Relaxed structures from a DFT study of gaseous SiCl3(OtBu); name: (tert-butoxy)trichlorosilane

They can include metastable forms and fragments. An ion may have rearranged or come apart. Learned potentials proposed many of the starting structures.

The neutral form of SiCl3(OtBu) (4 C, 3 Cl, 9 H, 1 O and 1 Si atoms, singlet), relaxed in ωB97X-D3(BJ):
18
pbc="F F F"
Si -1.49 -1.63 -0.813
Cl -2.116 -0.528 -2.407
Cl -3.005 -1.636 0.542
Cl -1.176 -3.531 -1.424
C 1.407 -0.078 1.302
C 0.402 0.202 0.189
C 1.088 0.799 -1.038
C -0.729 1.1 0.688
O -0.118 -1.099 -0.192
H 1.879 0.859 1.635
H 0.906 -0.546 2.163
H 2.193 -0.76 0.943
H 0.362 0.98 -1.844
H 1.565 1.757 -0.778
H 1.862 0.112 -1.412
H -1.475 1.277 -0.102
H -0.322 2.076 0.993
H -1.234 0.648 1.554

The cation of SiCl3(OtBu) (4 C, 3 Cl, 9 H, 1 O and 1 Si atoms, charge +1, doublet), relaxed in ωB97X-D3(BJ):
18
pbc="F F F"
Si -0.086 -2.272 -0.876
Cl 1.691 -2.034 -1.775
Cl -1.464 -2.997 -2.106
Cl 0.06 -3.294 0.834
C 1.001 0.06 1.133
C -0.198 0.308 0.246
C 0.424 1.345 -1.077
C -1.327 1.153 0.812
O -0.667 -0.725 -0.463
H 1.371 1.004 1.555
H 0.664 -0.584 1.964
H 1.818 -0.454 0.61
H -0.432 1.499 -1.742
H 0.741 2.234 -0.521
H 1.236 0.751 -1.51
H -2.11 1.34 0.064
H -0.951 2.1 1.219
H -1.77 0.564 1.633

The anion of SiCl3(OtBu) (4 C, 3 Cl, 9 H, 1 O and 1 Si atoms, charge -1, doublet), relaxed in ωB97X-D3(BJ):
18
pbc="F F F"
Si -2.042 -1.021 -0.595
Cl -2.322 0.361 -2.404
Cl -2.433 -1.723 1.555
Cl -2.295 -2.868 -1.574
C 1.243 -0.545 1.175
C 0.409 0.104 0.066
C 1.305 0.637 -1.057
C -0.44 1.244 0.644
O -0.393 -0.928 -0.504
H 1.926 0.188 1.638
H 0.574 -0.955 1.947
H 1.838 -1.373 0.759
H 0.682 1.06 -1.859
H 1.992 1.414 -0.681
H 1.9 -0.187 -1.482
H -1.058 1.704 -0.142
H 0.216 2.021 1.074
H -1.102 0.868 1.439
